Relaxed surfaces of Cd2Sn2In4AsP7 (Cm)

Miller indices refer to the conventional cell with roughly a = 14.4 Å, b = 8.3 Å, c = 8.3 Å, beta = 125.3°. A slab's termination, or an adsorbate's site, needn't be the most stable one. Unless it was free, the lattice is the bulk crystal's, which may come from another functional.

A (010) slab (3 As, 6 Cd, 12 In, 21 P and 6 Sn atoms), relaxed in r2SCAN+rVV10 with the first 16 atoms held:
48
Lattice="8.3621 0 0 -0.0247 11.7265 0 0 0 24.8668" pbc="T T F"
Cd 4.173 0.001 11.373
As 2.133 4.422 11.373
P 6.271 4.4 11.373
Cd 4.257 5.929 11.373
Sn 8.337 5.866 11.373
P 2.055 10.273 11.373
P 6.241 10.271 11.373
Sn 8.329 11.717 11.373
P 8.343 1.458 13.446
In 6.249 8.77 13.436
P 4.167 1.443 13.474
In 2.08 2.907 13.494
In 6.248 2.93 13.469
P 4.15 7.322 13.484
P 8.335 7.306 13.456
In 2.055 8.794 13.461
As 6.189 10.067 6.847
P 2.141 4.267 6.992
P 6.18 4.26 7.02
P 2.13 10.108 7.005
Cd 8.344 5.447 7.592
Cd -0.007 11.327 7.556
Sn 4.159 5.475 7.729
Sn 4.143 11.345 7.676
In 2.044 2.929 9.185
In 6.28 2.956 9.23
In 2.028 8.831 9.233
In 6.284 8.847 9.216
P 8.336 1.438 9.28
P 4.168 1.5 9.301
P 8.331 7.322 9.287
P 4.162 7.407 9.298
P 2.047 4.448 15.541
P 6.283 4.446 15.535
P 2.036 10.303 15.547
Sn 4.163 5.823 15.553
As 6.33 10.308 15.578
Sn 4.139 11.707 15.569
Cd 0.076 0.209 15.73
Cd 8.346 5.992 15.706
In 2.073 2.589 17.241
In 6.283 2.553 17.213
In 2.046 8.394 17.211
In 6.276 8.332 17.264
P 4.168 1.241 17.765
P 4.14 7.04 17.766
P 0.004 1.446 17.998
P 0.006 7.21 17.993

A (010) slab (3 As, 6 Cd, 12 In, 21 P and 6 Sn atoms), relaxed in r2SCAN+rVV10:
48
Lattice="8.3621 0 0 -0.0247 11.7265 0 0 0 26.9683" pbc="T T F"
P 8.35 1.524 6.948
P 4.165 1.234 7.079
In 2.11 2.509 7.668
In 6.226 2.49 7.702
As 6.23 10.074 8.921
P 2.088 10.172 9.047
Cd -0.006 11.636 9.048
P 2.103 4.509 9.279
P 6.231 4.509 9.3
Sn 4.142 11.572 9.253
Cd -0.011 5.774 9.745
Sn 4.164 5.754 9.868
P 8.337 1.424 11.274
P 4.188 1.495 11.296
In 2.014 9.102 11.292
In 6.305 9.089 11.295
In 2.062 2.874 11.4
In 6.284 2.925 11.452
P 8.343 7.528 11.471
P 4.157 7.588 11.481
Sn 8.355 0.137 13.484
Cd 4.176 0.17 13.484
As 2.112 4.477 13.484
P 6.308 4.496 13.484
Sn -0.008 6.017 13.484
Cd 4.254 5.987 13.484
P 2.053 10.429 13.484
P 6.249 10.422 13.484
In 6.284 2.925 15.516
P 8.343 7.528 15.498
P 4.157 7.588 15.487
In 2.062 2.874 15.569
P 8.337 1.424 15.695
P 4.188 1.495 15.672
In 2.014 9.102 15.676
In 6.305 9.089 15.674
Sn 4.164 5.754 17.1
Cd -0.011 5.774 17.224
P 2.103 4.509 17.69
P 6.231 4.509 17.668
Sn 4.142 11.572 17.715
P 2.088 10.172 17.921
Cd -0.006 11.636 17.92
As 6.23 10.074 18.047
In 2.11 2.509 19.3
In 6.226 2.49 19.266
P 4.165 1.234 19.889
P 8.35 1.524 20.021

A (10-1) slab (3 As, 6 Cd, 12 In, 21 P and 6 Sn atoms), relaxed in r2SCAN+rVV10 with the first 16 atoms held:
48
Lattice="8.3666 0 0 0 11.7265 0 0 0 24.9007" pbc="T T F"
Sn 0 0.006 11.375
Cd 4.183 0.008 11.379
P 2.072 4.414 11.371
P 6.294 4.414 11.371
Sn 0 5.881 11.378
P 2.083 10.292 11.376
P 6.284 10.292 11.376
Cd 4.183 5.806 11.476
As 0 1.454 13.53
P 4.183 1.468 13.469
In 2.12 2.969 13.473
In 6.246 2.969 13.473
P 0 7.329 13.464
P 4.183 7.339 13.486
In 2.087 8.809 13.46
In 6.279 8.809 13.46
P 2.147 4.22 6.993
P 6.219 4.22 6.993
P 2.161 10.153 7.004
P 6.206 10.153 7.004
Cd 0 5.438 7.573
Cd 0 11.346 7.563
Sn 4.183 5.429 7.673
Sn 4.183 11.362 7.723
In 2.058 2.966 9.232
In 6.308 2.966 9.232
In 2.027 8.865 9.226
In 6.34 8.865 9.226
P 0 1.46 9.288
P 4.183 1.535 9.331
P 0 7.317 9.272
As 4.183 7.373 9.349
P 2.07 4.485 15.539
P 6.297 4.485 15.539
P 2.075 10.32 15.541
P 6.291 10.32 15.541
Sn 4.183 5.867 15.581
Sn 4.183 11.721 15.557
Cd 0 6.024 15.725
Cd 0 0.09 15.842
In 2.07 2.578 17.198
In 6.297 2.578 17.198
In 2.062 8.453 17.236
In 6.304 8.453 17.236
P 4.183 1.254 17.747
As 4.183 7.064 17.919
P 0 1.47 18.021
P 0 7.302 17.979

A (31-1) slab (3 As, 6 Cd, 12 In, 21 P and 6 Sn atoms), relaxed in r2SCAN+rVV10 with the first 16 atoms held:
48
Lattice="8.3344 0 0 0.0078 11.829 0 0 0 24.8901" pbc="T T F"
In 2.058 2.951 11.357
Sn 6.237 2.954 11.357
P 4.159 4.414 11.364
P 8.303 4.429 11.37
In 2.101 8.851 11.363
Sn 6.23 8.866 11.364
P 4.171 10.339 11.351
As 8.332 10.39 11.412
P 6.239 1.481 13.426
In 4.172 5.932 13.415
Cd 8.334 5.909 13.445
P 6.261 7.392 13.422
In 4.169 11.814 13.441
Cd 8.333 0.063 13.539
P 2.087 1.485 13.455
P 2.077 7.387 13.452
As 4.097 4.568 6.739
P 4.086 10.406 6.895
P 0.014 4.616 7
P 0.015 10.49 6.987
Sn 2.052 3.32 7.626
In 6.231 3.346 7.602
In 6.212 9.249 7.64
Sn 2.066 9.217 7.67
In 8.293 0.031 9.224
P 2.087 1.452 9.249
Cd 4.154 5.789 9.201
Cd 4.153 11.732 9.192
P 6.185 1.473 9.26
In 8.292 5.914 9.279
P 2.092 7.33 9.272
P 6.189 7.361 9.283
P 0.021 4.369 15.475
P 0.019 10.284 15.487
P 4.186 10.325 15.511
Sn 2.105 2.94 15.587
As 4.208 4.469 15.593
In 6.254 8.805 15.635
Sn 2.117 8.873 15.56
In 6.287 2.86 15.662
In 0.02 0.363 17.147
In 0.016 6.307 17.106
Cd 4.179 0.385 17.203
Cd 4.178 6.434 17.317
P 2.077 1.674 17.725
P 2.037 7.667 17.73
P 6.296 1.556 17.813
P 6.335 7.556 17.82

A (111) slab (3 As, 6 Cd, 12 In, 21 P and 6 Sn atoms), relaxed in r2SCAN+rVV10 with the first 16 atoms held:
48
Lattice="8.322 0 0 0.0169 11.8289 0 0 0 24.8431" pbc="T T F"
P 0.043 1.479 11.399
P 4.178 1.471 11.398
Sn 2.114 2.95 11.384
In 6.269 2.933 11.357
P 0.055 7.39 11.381
P 4.183 7.398 11.384
Sn 2.115 8.862 11.395
In 6.284 8.861 11.396
P 2.127 4.408 13.463
As 6.24 4.47 13.462
In 0.079 5.929 13.469
Cd 4.115 5.974 13.473
P 2.149 10.333 13.455
P 6.291 10.338 13.486
In 0.061 11.811 13.476
Cd 4.217 11.821 13.474
P 8.276 1.439 6.878
P 8.268 7.266 6.889
P 4.225 1.337 7.007
P 4.242 7.18 7.012
In 2.085 2.573 7.642
Sn 6.262 2.654 7.627
In 2.088 8.415 7.592
Sn 6.274 8.499 7.665
Cd 8.263 0.182 9.192
Cd 0.029 6.013 9.219
As 2.041 10.392 9.243
In 4.195 0.024 9.279
P 2.068 4.448 9.305
P 6.292 4.478 9.295
In 4.168 5.903 9.3
P 6.301 10.375 9.292
P 0.066 1.48 15.541
P 4.221 1.509 15.512
P 0.076 7.411 15.544
P 4.221 7.457 15.522
Sn 6.316 2.928 15.622
Sn 6.327 8.862 15.598
In 2.132 3.002 15.684
In 2.129 8.946 15.693
In 4.229 5.497 17.13
Cd 0.058 5.508 17.215
In 4.243 11.431 17.175
Cd 0.041 11.455 17.249
P 6.29 4.201 17.754
P 2.166 4.318 17.822
P 6.297 10.101 17.751
As 2.16 10.185 17.992
